Relaxed structures: P4/mmm MnPt(110) on Pnma TiSi(001)

5 cells of MnPt(110) on 3 of TiSi(001), with [001] along [010]; the film is strained by −0.6% and −2.4% in the plane and +1.7% along its normal. The learned potential PET-MAD placed the film on the substrate, for up to three pairs of terminations. DFT then relaxed up to 6 Å on each side of the interface, with the rest of the substrate held and the rest of the film rigid, and the same atoms of each slab alone.

The interface (30 Mn, 30 Pt, 30 Si and 30 Ti atoms), relaxed in r2SCAN+rVV10:
120
Lattice="3.6269 0 0 0 19.4995 0 0 0 36" pbc="T T F"
Si 2.719 0.216 6.514
Si 2.719 6.716 6.514
Si 2.719 13.215 6.514
Ti 0.904 1.908 6.612
Ti 0.904 8.408 6.612
Ti 0.904 14.907 6.612
Si 2.718 3.554 7.438
Si 2.718 10.054 7.438
Si 2.718 16.554 7.438
Ti 0.905 5.382 7.673
Ti 0.905 11.882 7.673
Ti 0.905 18.382 7.673
Ti 2.719 1.163 8.961
Si 0.906 2.981 8.996
Ti 2.719 7.663 8.961
Si 0.906 9.481 8.996
Ti 2.719 14.163 8.961
Si 0.906 15.981 8.996
Ti 2.72 4.403 10.121
Si 0.906 6.213 10.072
Ti 2.72 10.903 10.121
Si 0.906 12.713 10.072
Ti 2.72 17.403 10.121
Si 0.906 19.213 10.072
Ti 0.907 2.107 11.409
Ti 0.907 8.607 11.409
Ti 0.907 15.107 11.409
Si 2.72 0.286 11.492
Si 2.72 6.786 11.492
Si 2.72 13.286 11.492
Si 2.72 3.536 12.542
Si 2.72 10.036 12.542
Si 2.72 16.536 12.542
Ti 0.907 5.332 12.616
Ti 0.907 11.851 12.597
Ti 0.907 18.358 12.64
Ti 2.721 1.121 13.931
Ti 2.721 7.654 13.894
Si 0.907 9.477 13.87
Si 0.908 2.946 14.036
Ti 2.721 14.118 13.952
Si 0.908 15.949 14.004
Si 0.908 6.225 15.012
Si 0.908 12.659 15.027
Ti 2.722 10.833 15.083
Si 0.908 19.23 15.078
Ti 2.722 4.378 15.171
Ti 2.722 17.361 15.192
Ti 0.909 8.575 16.116
Ti 0.909 15.018 16.417
Ti 0.909 2.135 16.547
Si 2.722 13.11 16.504
Si 2.722 0.283 16.673
Si 2.723 7.14 17.034
Ti 0.91 5.484 17.396
Si 2.723 9.607 17.437
Ti 0.909 11.42 17.426
Ti 0.909 18.074 17.439
Si 2.723 3.711 17.674
Si 2.723 16.309 17.698
Pt 2.724 14.014 18.675
Mn 0.911 8.295 19.175
Mn 0.911 0.433 19.412
Pt 2.724 6.203 19.438
Pt 2.725 2.29 19.55
Mn 0.91 15.886 19.515
Pt 2.724 17.954 19.546
Mn 0.911 4.192 19.587
Pt 2.724 10.39 19.604
Mn 0.911 12.359 19.792
Pt 2.725 8.233 21.44
Pt 2.725 0.385 21.548
Mn 0.911 2.336 21.543
Mn 0.911 6.291 21.454
Mn 0.911 10.186 21.535
Pt 2.725 16.005 21.547
Mn 0.911 17.956 21.531
Pt 2.725 4.319 21.564
Pt 2.725 12.207 21.644
Mn 0.911 14.144 21.566
Pt 2.725 6.292 23.54
Mn 0.911 8.221 23.509
Mn 0.911 0.423 23.563
Pt 2.725 2.371 23.568
Mn 0.911 4.336 23.563
Pt 2.725 10.162 23.561
Mn 0.911 12.132 23.606
Pt 2.725 14.103 23.596
Mn 0.911 16.041 23.573
Pt 2.725 17.978 23.577
Pt 2.725 0.432 25.59
Mn 0.911 2.382 25.59
Pt 2.725 4.332 25.59
Mn 0.911 6.282 25.59
Pt 2.725 8.231 25.59
Mn 0.911 10.181 25.59
Pt 2.725 12.131 25.59
Mn 0.911 14.081 25.59
Pt 2.725 16.031 25.59
Mn 0.911 17.981 25.59
Mn 0.911 0.432 27.621
Pt 2.725 2.382 27.621
Mn 0.911 4.332 27.621
Pt 2.725 6.282 27.621
Mn 0.911 8.231 27.621
Pt 2.725 10.181 27.621
Mn 0.911 12.131 27.621
Pt 2.725 14.081 27.621
Mn 0.911 16.031 27.621
Pt 2.725 17.981 27.621
Pt 2.725 0.432 29.652
Mn 0.911 2.382 29.652
Pt 2.725 4.332 29.652
Mn 0.911 6.282 29.652
Pt 2.725 8.231 29.652
Mn 0.911 10.181 29.652
Pt 2.725 12.131 29.652
Mn 0.911 14.081 29.652
Pt 2.725 16.031 29.652
Mn 0.911 17.981 29.652

The strained slab of P4/mmm MnPt(110) alone (30 Mn and 30 Pt atoms), relaxed in r2SCAN+rVV10:
60
Lattice="3.6269 0 0 0 19.4995 0 0 0 24" pbc="T T F"
Mn 0.906 0.662 6.827
Mn 0.906 4.562 6.827
Mn 0.906 8.462 6.827
Mn 0.906 12.362 6.827
Mn 0.906 16.262 6.827
Pt 2.719 2.612 7.029
Pt 2.719 6.512 7.029
Pt 2.719 10.412 7.029
Pt 2.719 14.312 7.029
Pt 2.719 18.212 7.029
Mn 0.906 2.612 8.946
Mn 0.906 6.512 8.946
Mn 0.906 10.412 8.946
Mn 0.906 14.312 8.946
Mn 0.906 18.212 8.946
Pt 2.719 0.662 8.971
Pt 2.719 4.562 8.971
Pt 2.719 8.462 8.971
Pt 2.719 12.362 8.971
Pt 2.719 16.262 8.971
Mn 0.906 0.662 10.985
Pt 2.719 2.612 10.993
Mn 0.906 4.562 10.985
Pt 2.719 6.512 10.993
Mn 0.906 8.462 10.985
Pt 2.719 10.412 10.993
Mn 0.906 12.362 10.985
Pt 2.719 14.312 10.993
Mn 0.906 16.262 10.985
Pt 2.719 18.212 10.993
Pt 2.719 0.662 13.015
Mn 0.906 2.612 13.015
Pt 2.719 4.562 13.015
Mn 0.906 6.512 13.015
Pt 2.719 8.462 13.015
Mn 0.906 10.412 13.015
Pt 2.719 12.362 13.015
Mn 0.906 14.312 13.015
Pt 2.719 16.262 13.015
Mn 0.906 18.212 13.015
Mn 0.906 0.662 15.046
Pt 2.719 2.612 15.046
Mn 0.906 4.562 15.046
Pt 2.719 6.512 15.046
Mn 0.906 8.462 15.046
Pt 2.719 10.412 15.046
Mn 0.906 12.362 15.046
Pt 2.719 14.312 15.046
Mn 0.906 16.262 15.046
Pt 2.719 18.212 15.046
Pt 2.719 0.662 17.077
Mn 0.906 2.612 17.077
Pt 2.719 4.562 17.077
Mn 0.906 6.512 17.077
Pt 2.719 8.462 17.077
Mn 0.906 10.412 17.077
Pt 2.719 12.362 17.077
Mn 0.906 14.312 17.077
Pt 2.719 16.262 17.077
Mn 0.906 18.212 17.077
